Relaxed crystal structures

Sc2Mg2Co (I4/mmm), relaxed in r2SCAN+rVV10:
{"group": "I4/mmm", "cell": {"a": 3.223, "c": 19.265}, "sites": [["Sc", "4e", 0, 0, 0.4226], ["Mg", "4e", 0, 0, 0.1964], ["Co", "2a", 0, 0, 0]]}

Sc2Mg2Zn (I4/mmm), relaxed in r2SCAN+rVV10:
{"group": "I4/mmm", "cell": {"a": 3.331, "c": 19.032}, "sites": [["Sc", "4e", 0, 0, 0.4149], ["Mg", "4e", 0, 0, 0.199], ["Zn", "2a", 0, 0, 0]]}

Sc2Mg3 (I4/mmm), relaxed in r2SCAN+rVV10:
{"group": "I4/mmm", "cell": {"a": 3.521, "c": 18.583}, "sites": [["Sc", "4e", 0, 0, 0.4039], ["Mg", "4e", 0, 0, 0.2025], ["Mg", "2a", 0, 0, 0]]}

Ta2MnB2 (P4/mbm), relaxed in r2SCAN+rVV10:
{"group": "P4/mbm", "cell": {"a": 5.807, "c": 3.298}, "sites": [["Ta", "4g", 0.1801, 0.6801, 0], ["Mn", "2b", 0, 0, 0.5], ["B", "4h", 0.3872, 0.8872, 0.5]]}

Gd5Ni2Sb (I4/mcm), relaxed in r2SCAN+rVV10:
{"group": "I4/mcm", "cell": {"a": 7.631, "c": 13.641}, "sites": [["Gd", "4c", 0, 0, 0], ["Gd", "16l", 0.1606, 0.6606, 0.135], ["Ni", "8h", 0.3775, 0.8775, 0], ["Sb", "4a", 0, 0, 0.25]]}

Tb5Ni2Sb (I4/mcm), relaxed in r2SCAN+rVV10:
{"group": "I4/mcm", "cell": {"a": 7.646, "c": 13.096}, "sites": [["Tb", "4c", 0, 0, 0], ["Tb", "16l", 0.1563, 0.6563, 0.1366], ["Ni", "8h", 0.3696, 0.8696, 0], ["Sb", "4a", 0, 0, 0.25]]}

MnSi (P213), relaxed in r2SCAN+rVV10:
{"group": "P2_13", "cell": {"a": 4.547}, "sites": [["Mn", "4a", 0.1107, 0.1107, 0.1107], ["Si", "4a", 0.4047, 0.4047, 0.4047]]}

CoSi (P213), relaxed in r2SCAN+rVV10:
{"group": "P2_13", "cell": {"a": 4.375}, "sites": [["Co", "4a", 0.1041, 0.1041, 0.1041], ["Si", "4a", 0.4064, 0.4064, 0.4064]]}

MnSi (P213), relaxed in optB86b-vdW:
{"group": "P2_13", "cell": {"a": 4.502}, "sites": [["Mn", "4a", 0.1135, 0.1135, 0.1135], ["Si", "4a", 0.405, 0.405, 0.405]]}
